Relaxed structures from a DFT study of these cases:
- MoCl5 adsorbed on a full inhibitor layer of butyl(dimethylamino)dimethylsilane (bound by SiMe2(nBu)(NMe2) → SiC8H20N* + ½ H2; 2.0 per nm²) on bare W(110)
- MoCl5 adsorbed on a full inhibitor layer of butyl(dimethylamino)dimethylsilane (bound by SiMe2(nBu)(NMe2) → SiC8H20N* + ½ H2; 2.0 per nm²), less one molecule per cell, on bare W(110)
- the reaction MoCl5 → MoCl4* + Cl* at a full inhibitor layer of butyl(dimethylamino)dimethylsilane (bound by SiMe2(nBu)(NMe2) → SiC8H20N* + ½ H2; 2.0 per nm²), less one molecule per cell, on bare W(110)

They can include metastable forms and reference structures, such as a clean host or a free molecule. Learned potentials proposed many of the starting structures, and made any amorphous part.

A slab (C16Cl5H40MoN2Si2W84, net moment 0.5 μB), relaxed in r2SCAN+rVV10 with the first 42 atoms held:
150
Lattice="12.9382 0 0 -5.9863 11.47 0 0 0 27.5" pbc="T T F"
W 3.862 0.273 6
W 11.586 0.819 6
W 6.373 1.365 6
W 1.159 1.912 6
W 8.883 2.458 6
W 3.669 3.004 6
W -1.545 3.55 6
W 6.179 4.096 6
W 0.965 4.643 6
W 8.69 5.189 6
W 3.476 5.735 6
W -1.738 6.281 6
W 5.986 6.827 6
W 0.772 7.374 6
W 8.497 7.92 6
W 3.283 8.466 6
W -1.931 9.012 6
W 5.793 9.558 6
W 0.579 10.104 6
W -4.635 10.651 6
W 3.09 11.197 6
W 0 0 8.235
W 7.724 0.546 8.235
W 2.51 1.092 8.235
W 10.235 1.639 8.235
W 5.021 2.185 8.235
W -0.193 2.731 8.235
W 7.531 3.277 8.235
W 2.317 3.823 8.235
W 10.042 4.37 8.235
W 4.828 4.916 8.235
W -0.386 5.462 8.235
W 7.338 6.008 8.235
W 2.124 6.554 8.235
W -3.09 7.101 8.235
W 4.635 7.647 8.235
W -0.579 8.193 8.235
W 7.145 8.739 8.235
W 1.931 9.285 8.235
W -3.283 9.832 8.235
W 4.441 10.378 8.235
W -0.772 10.924 8.235
W 6.198 4.092 10.442
W 3.857 0.266 10.474
W 11.586 0.832 10.479
W 6.37 1.352 10.455
W 1.157 1.917 10.48
W 8.89 2.457 10.474
W 3.668 2.996 10.461
W -1.558 3.546 10.481
W 0.961 4.641 10.486
W 8.705 5.205 10.466
W 3.467 5.75 10.472
W -1.721 6.292 10.476
W 5.982 6.812 10.478
W 0.775 7.377 10.47
W 8.489 7.919 10.498
W 3.274 8.465 10.465
W -1.936 9.005 10.479
W 5.796 9.563 10.489
W 0.568 10.087 10.479
W -4.64 10.648 10.458
W 3.102 11.208 10.479
W 7.532 3.267 12.532
W 7.701 0.538 12.611
W 2.546 1.1 12.591
W 10.043 4.408 12.627
W 4.885 4.845 12.605
W -0.398 5.443 12.595
W -3.117 7.121 12.644
W 7.108 8.806 12.631
W 1.949 9.276 12.602
W 4.43 10.434 12.636
W -0.782 10.915 12.624
W 12.923 0.023 12.664
W 10.186 1.639 12.748
W 5.009 2.153 12.677
W -0.168 2.703 12.707
W 2.29 3.813 12.66
W 7.343 6.001 12.748
W 2.166 6.555 12.671
W 4.622 7.614 12.704
W -0.546 8.2 12.739
W -3.261 9.819 12.696
C 0.017 1.42 14.608
C -3.397 8.62 14.582
H 0.252 0.301 14.663
H -3.246 7.491 14.674
H 8.873 3.843 14.84
Cl 2.503 5.256 14.813
Mo 5.064 6.065 14.835
Cl 5.309 3.487 14.859
H 10.665 4.11 14.887
Cl 5.408 8.578 14.86
H 0.939 1.838 15.04
N 10.031 2.087 15.09
H 0.073 6.12 15.136
N -0.546 8.149 15.108
H -4.355 8.713 15.115
H -0.899 11.379 15.097
H 3.006 0.842 15.151
H 7.941 1.79 15.188
Cl 7.432 6.057 15.236
C 9.819 3.533 15.305
H 0.892 9.704 15.297
H -1.661 6.358 15.429
H 1.555 8.056 15.385
H 8.903 0.338 15.531
C -0.669 6.762 15.629
C 8.846 1.413 15.684
C 0.717 8.695 15.676
Si -1.972 9.133 15.688
Si 11.606 1.573 15.875
C -1.518 10.938 15.901
C 3.228 0.354 16.117
H 4.649 10.794 16.171
H 9.745 3.796 16.367
H -3.65 11.226 16.351
H 7.027 10.292 16.513
H -0.479 3.807 16.61
H -0.472 6.733 16.707
H 8.762 1.632 16.755
H 0.672 8.717 16.773
H -0.875 10.966 16.792
C 5.236 11.466 16.804
H 4.329 1.969 17.02
H 2.596 2.167 17.083
C -0.787 2.879 17.1
C 3.396 1.425 17.192
Cl 4.547 6.064 17.203
C 6.432 10.682 17.35
C -2.359 8.579 17.439
H -2.798 7.581 17.491
H 10.563 0.264 17.641
H 0.089 2.493 17.631
H 7.566 8.139 17.738
H 5.214 8.944 17.697
H -1.543 3.116 17.852
H -3.087 9.272 17.869
H -5.835 11.337 17.921
H -1.476 8.604 18.084
C 5.979 9.519 18.229
C 3.373 0.857 18.605
C 7.108 8.583 18.626
H 4.172 0.128 18.762
H 2.425 0.35 18.808
H 5.491 9.924 19.123
H 6.741 7.763 19.244
H 7.888 9.109 19.184
H 3.498 1.645 19.349

A slab (C16Cl5H40MoN2Si2W84, net moment 0.5 μB), relaxed in r2SCAN+rVV10 with the first 42 atoms held:
150
Lattice="12.9382 0 0 -5.9863 11.47 0 0 0 27.5" pbc="T T F"
W 3.862 0.273 6
W 11.586 0.819 6
W 6.373 1.365 6
W 1.159 1.912 6
W 8.883 2.458 6
W 3.669 3.004 6
W -1.545 3.55 6
W 6.179 4.096 6
W 0.965 4.643 6
W 8.69 5.189 6
W 3.476 5.735 6
W -1.738 6.281 6
W 5.986 6.827 6
W 0.772 7.374 6
W 8.497 7.92 6
W 3.283 8.466 6
W -1.931 9.012 6
W 5.793 9.558 6
W 0.579 10.104 6
W -4.635 10.651 6
W 3.09 11.197 6
W 0 0 8.235
W 7.724 0.546 8.235
W 2.51 1.092 8.235
W 10.235 1.639 8.235
W 5.021 2.185 8.235
W -0.193 2.731 8.235
W 7.531 3.277 8.235
W 2.317 3.823 8.235
W 10.042 4.37 8.235
W 4.828 4.916 8.235
W -0.386 5.462 8.235
W 7.338 6.008 8.235
W 2.124 6.554 8.235
W -3.09 7.101 8.235
W 4.635 7.647 8.235
W -0.579 8.193 8.235
W 7.145 8.739 8.235
W 1.931 9.285 8.235
W -3.283 9.832 8.235
W 4.441 10.378 8.235
W -0.772 10.924 8.235
W -4.636 10.654 10.445
W 3.867 0.275 10.487
W 11.593 0.823 10.479
W 6.382 1.374 10.462
W 1.171 1.913 10.491
W 8.883 2.454 10.466
W 3.676 3.029 10.474
W -1.56 3.533 10.47
W 6.181 4.082 10.48
W 0.952 4.631 10.463
W 8.686 5.182 10.478
W 3.452 5.744 10.454
W -1.72 6.299 10.485
W 5.985 6.834 10.467
W 0.766 7.382 10.487
W 8.497 7.917 10.474
W 3.284 8.483 10.461
W -1.924 9.004 10.483
W 5.801 9.562 10.476
W 0.56 10.088 10.492
W 3.101 11.214 10.48
W 2.088 6.562 12.539
W 7.726 0.572 12.588
W 2.541 1.062 12.582
W -0.148 2.706 12.633
W 10.07 4.357 12.591
W 4.755 4.986 12.612
W -0.378 5.414 12.612
W -3.099 7.058 12.65
W 7.152 8.728 12.601
W 1.955 9.314 12.615
W -3.254 9.834 12.645
W 4.472 10.387 12.623
W -0.754 10.929 12.639
W 5.051 2.196 12.738
W 7.502 3.287 12.678
W 7.392 6.026 12.67
W 4.657 7.684 12.681
W 6.932 11.465 12.699
W 10.214 1.626 12.753
W 2.337 3.821 12.783
W -0.568 8.176 12.865
C -2.526 8.379 14.376
C 0.182 1.213 14.564
H 0.082 2.352 14.642
H -3.289 7.552 14.625
H -3.131 9.329 14.619
Mo 4.788 3.822 14.869
Cl 7.256 4.543 14.852
Cl 4.481 6.359 14.86
H 2.128 8.97 14.877
H 1.82 6.622 15.01
H 1.15 1.091 15.076
Cl 4.976 1.392 15.143
N 10.275 1.752 15.112
H 9.678 3.791 15.056
N 0.249 8.032 15.193
H 4.636 10.021 15.244
Cl 2.385 3.678 15.252
H 0.219 5.902 15.279
H 8.831 0.212 15.352
H 8.18 1.862 15.43
H -1.536 3.543 15.382
H 0.802 10.074 15.398
C 0.867 6.741 15.541
C 1.224 9.081 15.524
H 6.867 9.244 15.466
C 10.405 3.156 15.582
Si 11.71 0.795 15.726
C 9.019 1.223 15.715
Si -1.398 8.246 15.861
C 5.217 10.495 16.054
H -1.969 5.861 16.154
H -1.294 10.642 16.207
H 7.509 7.087 16.411
C 6.411 9.601 16.404
H 1.604 8.966 16.548
H 1.103 6.688 16.613
H 10.186 3.231 16.653
H 9.087 1.215 16.811
C -1.899 6.728 16.815
H 5.152 7.92 16.839
H -3.633 9.654 16.925
C -1.469 9.796 16.88
H 7.197 10.175 16.911
H 4.538 10.545 16.917
H 2.78 0.575 17.096
H -2.894 6.893 17.239
Cl 5.06 4.073 17.288
C 6.03 8.406 17.271
C 12.146 1.476 17.421
H -0.352 2.474 17.376
C 7.157 7.392 17.403
H -1.217 6.492 17.634
H -0.65 9.817 17.607
C -2.82 9.984 17.582
H -0.048 0.822 17.882
H 6.829 6.492 17.923
H 8.004 7.819 17.946
C -3.091 11.431 17.997
H 11.285 1.509 18.095
H 4.928 0.646 18.344
H 5.726 8.763 18.261
H -2.864 9.333 18.463
H -4.051 11.465 18.525
C 3.979 0.565 18.878
H 3.712 1.575 19.191
H -1.846 11.429 19.774

A slab (C16Cl5H40MoN2Si2W84), relaxed in r2SCAN+rVV10 with the first 42 atoms held:
150
Lattice="12.9382 0 0 -5.9863 11.47 0 0 0 27.5" pbc="T T F"
W 3.862 0.273 6
W 11.586 0.819 6
W 6.373 1.365 6
W 1.159 1.912 6
W 8.883 2.458 6
W 3.669 3.004 6
W -1.545 3.55 6
W 6.179 4.096 6
W 0.965 4.643 6
W 8.69 5.189 6
W 3.476 5.735 6
W -1.738 6.281 6
W 5.986 6.827 6
W 0.772 7.374 6
W 8.497 7.92 6
W 3.283 8.466 6
W -1.931 9.012 6
W 5.793 9.558 6
W 0.579 10.104 6
W -4.635 10.651 6
W 3.09 11.197 6
W 0 0 8.235
W 7.724 0.546 8.235
W 2.51 1.092 8.235
W 10.235 1.639 8.235
W 5.021 2.185 8.235
W -0.193 2.731 8.235
W 7.531 3.277 8.235
W 2.317 3.823 8.235
W 10.042 4.37 8.235
W 4.828 4.916 8.235
W -0.386 5.462 8.235
W 7.338 6.008 8.235
W 2.124 6.554 8.235
W -3.09 7.101 8.235
W 4.635 7.647 8.235
W -0.579 8.193 8.235
W 7.145 8.739 8.235
W 1.931 9.285 8.235
W -3.283 9.832 8.235
W 4.441 10.378 8.235
W -0.772 10.924 8.235
W -1.723 6.29 10.449
W 3.859 0.272 10.465
W 11.594 0.823 10.473
W 6.392 1.376 10.46
W 1.156 1.926 10.517
W 8.892 2.449 10.472
W 3.672 3.012 10.475
W -1.552 3.536 10.492
W 6.204 4.084 10.451
W 0.957 4.648 10.508
W 8.698 5.183 10.475
W 3.464 5.732 10.483
W 6.001 6.833 10.463
W 0.755 7.391 10.458
W 8.487 7.917 10.466
W 3.272 8.466 10.473
W -1.937 9.004 10.475
W 5.79 9.557 10.478
W 0.563 10.102 10.467
W -4.635 10.634 10.457
W 3.097 11.21 10.474
W 7.704 0.56 12.612
W 2.523 1.006 12.59
W 5.006 2.22 12.647
W 7.457 3.275 12.648
W 10.038 4.376 12.582
W 4.834 4.958 12.602
W -0.366 5.481 12.626
W -3.116 7.077 12.601
W 1.935 9.336 12.623
W 4.484 10.434 12.604
W -0.77 10.903 12.578
W 7.359 5.996 12.677
W 2.095 6.591 12.664
W 4.691 7.661 12.691
W 7.164 8.703 12.67
W -3.258 9.825 12.655
W 6.96 11.449 12.668
W 10.192 1.658 12.766
W -0.227 2.616 12.751
W -0.609 8.21 12.758
W 2.356 3.91 12.863
C -3.799 8.491 14.391
H -3.579 7.351 14.519
H 0.412 0.067 14.649
Cl 3.329 2.247 14.559
Cl 0.459 4.144 14.625
Mo 3.512 5.684 14.586
Cl 3.031 8.078 14.618
C -0.017 1.128 14.666
Cl 7.166 4.702 14.805
H 8.108 8.512 14.831
H 9.449 3.844 14.983
N 10.05 1.809 15.125
H 4.713 10.151 15.11
H 0.809 1.626 15.183
N -0.887 8.445 15.223
H 8.577 0.282 15.284
H 7.948 1.946 15.342
H -1.776 3.599 15.419
H -0.017 10.393 15.38
H -1.293 6.38 15.51
H 0.421 6.815 15.497
H -1.901 11.373 15.51
C 10.152 3.227 15.557
C 8.764 1.293 15.66
Si -2.565 9.017 15.723
H 1.087 9.056 15.673
Si 11.475 0.917 15.815
C -0.568 7.128 15.833
C 0.071 9.406 15.833
H 5.378 7.867 15.853
H -3.576 11.21 15.897
C 4.976 10.603 16.083
H 5.502 1.344 16.247
H 6.956 9.723 16.184
C -2.582 10.835 16.174
H 9.875 3.329 16.614
H 4.053 10.576 16.675
H 8.776 1.271 16.759
Cl 3.4 4.884 16.798
C 6.017 9.698 16.754
H -0.562 7.186 16.927
C 5.528 8.255 16.867
H -0.093 9.482 16.916
H 7.381 7.152 17.033
H -3.147 7.024 17.146
C 5.398 1.577 17.311
C -2.991 8.094 17.298
H 3.256 1.824 17.384
H 5.581 2.648 17.419
H -0.662 2.664 17.424
H 4.543 8.254 17.35
C 11.903 1.64 17.49
C 6.464 7.311 17.603
C -2.304 11.191 17.645
H 5.992 6.336 17.737
H -3.917 8.51 17.7
H 6.184 1.036 17.847
H 6.255 10.084 17.753
H -0.234 1.037 17.927
C 4.023 1.198 17.852
H -1.48 10.591 18.047
H -2.225 8.221 18.067
H 11.065 1.623 18.191
H -3.181 10.927 18.244
H 6.738 7.697 18.589
H 3.988 1.425 18.922
